Relaxed crystal structures

ZrMnSb (P4/nmm), relaxed in r2SCAN:
{"group": "P4/nmm", "origin": 2, "cell": {"a": 4.103, "c": 7.137}, "sites": [["Zr", "2c", 0.25, 0.25, 0.3321], ["Mn", "2a", 0.75, 0.25, 0], ["Sb", "2c", 0.25, 0.25, 0.7429]]}
